Relaxed structures: Pnnm Zr2Se(100) on I4/mmm TiAl3(112)

3 cells of Zr2Se(100) on 6 of TiAl3(112), with [001] along [1-10]; the film is strained by −0.6% and −4.1% in the plane and +2.0% along its normal. The learned potential PET-MAD placed the film on the substrate, for up to three pairs of terminations. DFT then relaxed up to 6 Å on each side of the interface, with the rest of the substrate held and the rest of the film rigid, and the same atoms of each slab alone.

The interface (108 Al, 36 Se, 36 Ti and 72 Zr atoms), relaxed in r2SCAN+rVV10:
252
Lattice="0 10.7922 0 -15.1633 0 0 0 0 40.32" pbc="T T F"
Al -12.444 0.004 7.293
Al -7.389 0.004 7.293
Al -2.335 0.004 7.293
Al -14.844 1.389 7.346
Al -9.789 1.389 7.346
Al -4.735 1.389 7.346
Al -14.846 4.015 7.348
Al -9.791 4.015 7.348
Al -4.737 4.015 7.348
Al -12.444 5.4 7.293
Al -7.389 5.4 7.293
Al -2.335 5.4 7.293
Al -14.844 6.785 7.346
Al -9.789 6.785 7.346
Al -4.735 6.785 7.346
Al -14.846 9.411 7.348
Al -9.791 9.411 7.348
Al -4.737 9.411 7.348
Ti -12.25 2.7 7.4
Ti -7.196 2.7 7.4
Ti -2.141 2.7 7.4
Ti -12.25 8.097 7.4
Ti -7.196 8.097 7.4
Ti -2.141 8.097 7.4
Ti -10.835 0.001 9.59
Ti -5.78 0.001 9.59
Ti -0.726 0.001 9.59
Al -13.354 1.349 9.618
Al -8.3 1.349 9.618
Al -3.245 1.349 9.618
Al -13.353 4.047 9.618
Al -8.299 4.047 9.618
Al -3.244 4.047 9.618
Ti -10.835 5.397 9.59
Ti -5.78 5.397 9.59
Ti -0.726 5.397 9.59
Al -13.354 6.745 9.618
Al -8.3 6.745 9.618
Al -3.245 6.745 9.618
Al -13.353 9.443 9.618
Al -8.299 9.443 9.618
Al -3.244 9.443 9.618
Al -10.803 2.699 9.653
Al -5.748 2.699 9.653
Al -0.694 2.699 9.653
Al -10.803 8.095 9.653
Al -5.748 8.095 9.653
Al -0.694 8.095 9.653
Al -14.43 0 11.899
Al -9.375 0 11.899
Al -4.321 0 11.899
Al -11.902 1.349 11.899
Al -6.848 1.349 11.899
Al -1.793 1.349 11.899
Ti -14.43 2.698 11.899
Ti -9.375 2.698 11.899
Ti -4.321 2.698 11.899
Al -11.902 4.047 11.899
Al -6.848 4.047 11.899
Al -1.793 4.047 11.899
Al -14.43 5.396 11.899
Al -9.375 5.396 11.899
Al -4.321 5.396 11.899
Al -11.902 6.745 11.899
Al -6.848 6.745 11.899
Al -1.793 6.745 11.899
Ti -14.43 8.094 11.899
Ti -9.375 8.094 11.899
Ti -4.321 8.094 11.899
Al -11.902 9.443 11.899
Al -6.848 9.443 11.899
Al -1.793 9.443 11.899
Ti -12.989 0 14.181
Ti -7.935 0 14.181
Ti -2.88 0 14.181
Al -10.462 1.349 14.181
Al -5.408 1.349 14.181
Al -0.353 1.349 14.181
Al -12.989 2.698 14.181
Al -7.935 2.698 14.181
Al -2.88 2.698 14.181
Al -10.462 4.047 14.181
Al -5.408 4.047 14.181
Al -0.353 4.047 14.181
Ti -12.989 5.396 14.181
Ti -7.935 5.396 14.181
Ti -2.88 5.396 14.181
Al -10.462 6.745 14.181
Al -5.408 6.745 14.181
Al -0.353 6.745 14.181
Al -12.989 8.094 14.181
Al -7.935 8.094 14.181
Al -2.88 8.094 14.181
Al -10.462 9.443 14.181
Al -5.408 9.443 14.181
Al -0.353 9.443 14.181
Al -11.535 5.398 16.343
Al -11.535 10.79 16.343
Al -14.143 1.333 16.38
Al -8.923 1.31 16.358
Ti -11.541 2.698 16.402
Al -14.143 4.062 16.38
Al -8.923 4.086 16.358
Al -14.131 6.743 16.39
Al -8.97 6.736 16.403
Al -14.131 9.445 16.39
Al -8.97 9.453 16.403
Ti -1.476 2.698 16.546
Al -6.439 5.398 16.526
Al -1.525 5.407 16.534
Ti -11.534 8.094 16.471
Ti -1.472 8.094 16.548
Al -6.44 10.791 16.526
Al -1.525 10.781 16.534
Al -3.997 1.358 16.56
Ti -6.468 2.698 16.604
Al -3.997 4.038 16.56
Ti -6.479 8.094 16.597
Al -3.957 6.771 16.677
Al -3.957 9.417 16.677
Al -9.768 2.698 18.323
Ti -10.138 0.078 18.495
Al -12.656 1.363 18.465
Al -12.656 4.033 18.465
Ti -10.138 5.318 18.495
Al -12.665 6.709 18.552
Al -9.884 8.094 18.604
Al -12.665 9.48 18.552
Al -15.004 2.698 18.676
Ti -15.141 5.401 18.737
Al -15.016 8.094 18.675
Ti -15.141 10.787 18.737
Al -7.566 6.698 18.8
Al -7.566 9.49 18.8
Ti -5.106 0.013 18.94
Al -2.488 1.331 18.884
Al -2.488 4.065 18.883
Ti -5.106 5.382 18.94
Al -7.541 1.313 19.072
Al -4.865 2.698 19.11
Al -7.541 4.083 19.072
Al -5.165 8.094 19.181
Al -2.547 6.702 19.264
Al -2.547 9.486 19.264
Se -11.307 0.899 20.555
Se -11.306 4.495 20.555
Se -11.484 8.094 20.658
Zr -9.37 2.697 21.023
Se -14.898 0.901 21.114
Se -14.898 4.494 21.114
Zr -9.448 6.346 21.077
Zr -9.448 9.841 21.077
Se -14.849 8.094 21.22
Zr -3.81 0.901 21.672
Zr -12.96 2.698 21.663
Zr -6.282 2.697 21.666
Zr -3.81 4.494 21.672
Zr -6.256 6.274 21.666
Zr -6.256 9.912 21.666
Zr -12.981 6.247 21.793
Zr -3.819 8.093 21.778
Zr -12.982 9.94 21.794
Zr -1.335 6.303 22.246
Zr -1.335 9.885 22.246
Zr -1.345 2.698 22.284
Se -8.138 0.88 22.572
Se -8.138 4.514 22.572
Se -8.106 8.093 22.576
Zr -10.914 0.929 23.224
Zr -10.915 4.466 23.224
Zr -10.935 8.093 23.264
Zr -14.322 0.923 23.876
Zr -14.321 4.474 23.876
Zr -14.324 8.094 23.933
Se -1.954 0.888 24.226
Se -1.954 4.507 24.226
Se -1.951 8.094 24.234
Zr -6.193 0.899 24.48
Zr -8.713 2.696 24.543
Zr -6.193 4.493 24.48
Zr -6.195 8.092 24.489
Zr -8.726 6.294 24.557
Zr -8.726 9.891 24.557
Zr -3.871 2.697 24.833
Zr -3.876 6.298 24.849
Zr -3.876 9.887 24.849
Zr -12.298 2.697 25.418
Zr -12.306 6.286 25.413
Zr -12.306 9.9 25.413
Se -10.359 0.902 25.871
Zr -0.608 2.699 25.944
Se -10.359 4.492 25.871
Zr -0.608 6.297 25.944
Se -10.367 8.093 25.884
Zr -0.608 9.894 25.944
Se -6.314 2.694 26.558
Se -6.314 6.292 26.558
Se -6.314 9.889 26.558
Se -13.9 0.899 26.681
Se -13.9 4.496 26.681
Se -13.9 8.094 26.681
Zr -8.184 0.898 27.293
Zr -8.184 4.495 27.293
Zr -8.184 8.093 27.293
Se -2.784 2.697 27.454
Se -2.784 6.294 27.454
Se -2.784 9.892 27.454
Zr -4.735 0.897 27.928
Zr -4.735 4.494 27.928
Zr -4.735 8.092 27.928
Zr -11.489 0.899 28.312
Zr -11.489 4.496 28.312
Zr -11.489 8.094 28.312
Zr -13.855 2.697 28.716
Zr -13.855 6.295 28.716
Zr -13.855 9.892 28.716
Zr -1.226 0.898 28.774
Zr -1.226 4.495 28.774
Zr -1.226 8.092 28.774
Se -9.522 2.696 28.866
Se -9.522 6.294 28.866
Se -9.522 9.891 28.866
Zr -6.741 2.694 29.455
Zr -6.741 6.291 29.455
Zr -6.741 9.889 29.455
Zr -3.417 2.696 30.197
Zr -3.417 6.293 30.197
Zr -3.417 9.891 30.197
Zr -8.843 0.896 30.777
Se -0.604 2.697 30.807
Zr -8.843 4.494 30.777
Se -0.604 6.294 30.807
Zr -8.843 8.091 30.777
Se -0.604 9.892 30.807
Zr -11.374 2.696 30.979
Zr -11.374 6.294 30.979
Zr -11.374 9.891 30.979
Zr -13.721 0.897 31.193
Zr -13.721 4.495 31.193
Zr -13.721 8.092 31.193
Zr -5.456 0.897 31.712
Zr -5.456 4.494 31.712
Zr -5.456 8.092 31.712
Zr -2.074 0.896 32.17
Zr -2.074 4.493 32.17
Zr -2.074 8.091 32.17
Se -7.453 2.697 32.278
Se -7.453 6.294 32.278
Se -7.453 9.892 32.278
Se -3.868 2.697 33.084
Se -3.868 6.294 33.084
Se -3.868 9.892 33.084

The strained slab of Pnnm Zr2Se(100) alone (36 Se and 72 Zr atoms), relaxed in r2SCAN+rVV10:
108
Lattice="0 10.7922 0 -15.1633 0 0 0 0 26.88" pbc="T T F"
Se -11.412 0.899 6.995
Se -11.412 4.496 6.994
Se -11.412 8.094 6.994
Se -15.011 0.899 7.761
Se -15.011 4.497 7.761
Se -15.011 8.094 7.761
Zr -9.591 2.697 7.906
Zr -9.591 6.295 7.906
Zr -9.591 9.892 7.906
Zr -13.021 2.698 8.367
Zr -13.021 6.295 8.367
Zr -13.021 9.893 8.367
Zr -6.146 2.697 8.815
Zr -6.146 6.294 8.815
Zr -6.146 9.892 8.815
Zr -3.763 0.899 9.014
Zr -3.763 4.495 9.015
Zr -3.764 8.094 9.015
Se -8.175 0.898 9.32
Zr -1.263 2.698 9.275
Se -8.174 4.496 9.32
Zr -1.264 6.296 9.275
Se -8.174 8.093 9.32
Zr -1.264 9.893 9.275
Zr -10.984 0.899 9.874
Zr -10.984 4.496 9.874
Zr -10.984 8.094 9.874
Zr -14.337 0.9 10.616
Zr -14.337 4.497 10.616
Zr -14.337 8.095 10.616
Se -1.954 0.9 11.202
Se -1.954 4.497 11.202
Se -1.954 8.094 11.202
Zr -6.264 0.898 11.337
Zr -8.803 2.697 11.325
Zr -6.264 4.495 11.337
Zr -8.803 6.295 11.325
Zr -6.264 8.092 11.337
Zr -8.803 9.892 11.325
Zr -3.916 2.697 11.735
Zr -3.916 6.295 11.735
Zr -3.916 9.892 11.735
Zr -12.335 2.698 12.131
Zr -12.335 6.295 12.131
Zr -12.335 9.893 12.131
Se -10.395 0.899 12.621
Se -10.395 4.496 12.621
Se -10.395 8.094 12.621
Zr -0.625 2.7 12.761
Zr -0.625 6.297 12.761
Zr -0.625 9.895 12.761
Se -6.331 2.695 13.374
Se -6.331 6.292 13.374
Se -6.331 9.889 13.374
Se -13.918 0.899 13.498
Se -13.918 4.497 13.498
Se -13.918 8.094 13.498
Zr -8.202 0.898 14.11
Zr -8.202 4.496 14.11
Zr -8.202 8.093 14.11
Se -2.801 2.697 14.271
Se -2.801 6.295 14.271
Se -2.801 9.892 14.271
Zr -4.752 0.897 14.745
Zr -4.752 4.495 14.745
Zr -4.752 8.092 14.745
Zr -11.506 0.899 15.129
Zr -11.506 4.497 15.129
Zr -11.506 8.094 15.129
Zr -13.873 2.697 15.533
Zr -13.873 6.295 15.533
Zr -13.873 9.892 15.533
Zr -1.243 0.898 15.591
Zr -1.243 4.495 15.591
Zr -1.243 8.093 15.591
Se -9.54 2.696 15.682
Se -9.54 6.294 15.682
Se -9.54 9.891 15.682
Zr -6.758 2.694 16.272
Zr -6.758 6.292 16.272
Zr -6.758 9.889 16.272
Zr -3.434 2.696 17.014
Zr -3.434 6.294 17.014
Zr -3.434 9.891 17.014
Zr -8.86 0.897 17.594
Se -0.621 2.697 17.624
Zr -8.86 4.494 17.594
Se -0.621 6.294 17.624
Zr -8.86 8.092 17.594
Se -0.621 9.892 17.624
Zr -11.392 2.696 17.795
Zr -11.392 6.294 17.795
Zr -11.392 9.891 17.795
Zr -13.739 0.898 18.01
Zr -13.739 4.495 18.01
Zr -13.739 8.092 18.01
Zr -5.473 0.897 18.529
Zr -5.473 4.494 18.529
Zr -5.473 8.092 18.529
Zr -2.091 0.896 18.987
Zr -2.091 4.494 18.987
Zr -2.091 8.091 18.987
Se -7.471 2.697 19.095
Se -7.471 6.295 19.095
Se -7.471 9.892 19.095
Se -3.886 2.697 19.901
Se -3.886 6.294 19.901
Se -3.886 9.892 19.901
